Relaxed structures: I4/mmm In(001) on Fm-3m LaTe(100)

2 cells of In(001) on 1 of LaTe(100), with [1-10] along [011]; the film is strained by −2.2% and −2.2% in the plane and +5.0% along its normal. The learned potential PET-MAD placed the film on the substrate, for up to three pairs of terminations. DFT then relaxed up to 6 Å on each side of the interface, with the rest of the substrate held and the rest of the film rigid, and the same atoms of each slab alone.

The interface (10 In, 4 La and 4 Te atoms), relaxed in r2SCAN+rVV10:
18
Lattice="4.5725 0 0 0 4.5725 0 0 0 35.84" pbc="T T F"
Te 0.015 4.565 6.603
La 2.302 2.28 7.016
La 0.008 4.566 9.936
Te 2.295 2.281 10.091
La 2.299 2.275 13.212
Te 0.013 4.561 13.395
Te 2.312 2.274 16.368
La 0.028 4.561 17.019
In 0.037 2.274 19.608
In 2.322 4.561 19.608
In 0.059 4.561 21.942
In 2.346 2.275 21.951
In 0.099 2.275 24.317
In 2.385 4.561 24.317
In 2.385 2.269 26.748
In 0.098 4.556 26.748
In 0.098 2.273 29.185
In 2.385 4.559 29.185

The slab of Fm-3m LaTe(100) alone (4 La and 4 Te atoms), relaxed in r2SCAN+rVV10:
8
Lattice="4.5725 0 0 0 4.5725 0 0 0 24" pbc="T T F"
Te 0.015 4.565 6.968
La 2.302 2.28 7.381
La 0.008 4.566 10.301
Te 2.295 2.281 10.456
Te 0 4.569 13.499
La 2.287 2.283 13.694
La 4.568 0.002 16.581
Te 2.282 2.288 17.041

The strained slab of I4/mmm In(001) alone (10 In atoms), relaxed in r2SCAN+rVV10:
10
Lattice="4.5725 0 0 0 4.5725 0 0 0 23.04" pbc="T T F"
In 0.22 2.283 6.653
In 2.506 4.57 6.653
In 2.506 2.282 9.09
In 0.22 4.568 9.09
In 0.222 2.284 11.519
In 2.508 4.57 11.519
In 2.507 2.278 13.95
In 0.221 4.564 13.95
In 0.221 2.281 16.387
In 2.507 4.568 16.387
